Relaxed surfaces of Bi2FeCoO6 (R3)

Miller indices refer to the conventional cell with roughly a = 5.5 Å, c = 13.7 Å. A slab's termination, or an adsorbate's site, needn't be the most stable one. Unless it was free, the lattice is the bulk crystal's, which may come from another functional.

A (0001) slab (12 Bi, 6 Co, 6 Fe and 36 O atoms), relaxed in r2SCAN with the first 20 atoms held:
60
Lattice="5.4694 0 0 -0.0022 9.4961 0 0 0 27.3057" pbc="T T F"
Co 5.456 3.138 11.74
Co 2.72 7.886 11.74
O 5.124 1.508 12.72
O 1.565 3.667 12.718
O 4.227 4.249 12.726
O 2.388 6.256 12.72
O 4.298 8.415 12.718
O 1.491 8.997 12.726
Bi 2.726 1.551 13.252
Bi 5.459 6.299 13.252
Fe 2.721 4.716 14.11
Fe 5.455 9.464 14.11
O 3.847 0.542 15.03
O 1.279 1.091 15.035
O 3.039 3.035 15.027
O 1.111 5.29 15.03
O 4.013 5.839 15.035
O 0.303 7.784 15.027
Bi 5.455 3.129 15.566
Bi 2.719 7.877 15.566
Co 2.744 4.746 7.876
Co 0.008 9.494 7.876
O 1.625 0.49 8.189
O 4.248 1.15 8.187
O 2.329 3.099 8.235
O 4.359 5.238 8.189
O 1.512 5.898 8.187
O 5.062 7.847 8.235
Bi 0.01 3.151 8.795
Bi 2.743 7.899 8.795
Fe 2.737 1.572 9.457
Fe 0.001 6.32 9.457
O 1.114 2.123 10.491
O 4.013 2.674 10.501
O 0.309 4.639 10.476
O 3.848 6.871 10.491
O 1.277 7.422 10.501
O 3.043 9.387 10.476
Bi 2.728 4.721 11.083
Bi 5.461 9.469 11.083
Co 2.716 1.549 16.266
Co 5.449 6.297 16.266
O 4.376 1.997 17.204
O 1.516 2.766 17.21
O 5.012 4.637 17.203
O 1.64 6.745 17.204
O 4.25 7.514 17.21
O 2.276 9.385 17.203
Bi 2.716 4.714 17.974
Bi 5.449 9.462 17.974
Fe 5.45 3.131 18.606
Fe 2.714 7.879 18.606
O 0.786 1.57 19.521
O 3.695 3.215 19.519
O 0.927 4.612 19.52
O 3.52 6.318 19.521
O 0.96 7.962 19.519
O 3.66 9.36 19.52
Bi 2.717 1.549 20.373
Bi 5.451 6.297 20.373

A (10-14) slab (16 Bi, 8 Co, 8 Fe and 48 O atoms, net moment 2 μB), relaxed in r2SCAN with the first 32 atoms held:
80
Lattice="9.4984 0 0 -3.1846 8.9556 0 0 0 25.5255" pbc="T T F"
O 6.368 2.618 11.166
O 2.756 4.366 11.162
O 0.027 7.096 11.166
O 5.913 8.844 11.162
Co 7.754 1.264 11.3
Co 1.412 5.742 11.3
Fe 4.636 3.465 11.395
Fe -1.705 7.943 11.395
Bi 1.598 2.257 11.616
Bi 4.755 6.735 11.616
Bi 4.8 -0.001 11.662
Bi -1.542 4.477 11.662
O -0.72 2.472 12.403
O 2.437 6.95 12.403
O 3.772 2.095 12.472
O 6.929 6.573 12.472
O 6.766 0.436 12.737
O 0.425 4.913 12.737
O 1.922 0.263 12.788
O 5.078 4.741 12.788
O 1.642 2.611 13.92
O 7.529 4.358 13.915
O 4.799 7.089 13.92
O 1.187 8.836 13.915
Co 3.028 1.256 14.054
Fe -0.089 3.458 14.149
Co 6.185 5.734 14.054
Fe 3.067 7.935 14.149
Bi 6.371 2.25 14.37
Bi 3.231 4.47 14.416
Bi 0.03 6.727 14.37
Bi -3.111 8.947 14.416
O 7.185 0.363 7.667
O 0.839 4.84 7.664
O 7.487 4.383 8.557
O 1.148 8.859 8.555
Fe -0.052 3.637 8.692
O 4.934 7.044 8.75
Fe 3.095 8.123 8.693
Bi 6.444 2.296 8.82
O 1.776 2.568 8.751
Bi 2.98 4.46 8.842
Bi 0.1 6.765 8.818
Bi 6.131 8.935 8.84
Co 3.078 1.231 8.963
Co 6.235 5.71 8.963
O 4.191 2.534 9.532
O -2.15 7.011 9.534
O 8.541 2.066 9.62
O 2.197 6.541 9.62
O 1.953 0.336 10.045
O 5.108 4.811 10.041
O 6.631 0.237 10.199
O 0.286 4.719 10.195
O 2.196 6.568 15.148
O 8.543 2.092 15.193
O 4.052 2.402 15.161
O -2.311 6.888 15.171
O 2.025 0.441 15.447
O 5.177 4.921 15.45
O 6.709 0.284 15.48
O 0.377 4.734 15.501
O 6.018 8.9 16.644
Co 7.788 1.195 16.715
O 2.874 4.367 16.652
Co 1.416 5.603 16.742
O 6.408 2.479 16.865
O 0.048 6.938 16.853
Fe 4.437 2.539 17.012
Fe -1.914 7.007 17.019
Bi 1.294 1.271 17.356
Bi 4.448 5.732 17.363
O 3.927 0.995 17.843
O 7.085 5.469 17.86
O 8.599 2.022 18.099
O 2.249 6.466 18.071
O 4.817 3.869 18.374
O -1.529 8.357 18.363
Bi 0.672 8.022 18.629
Bi 7.021 3.542 18.665
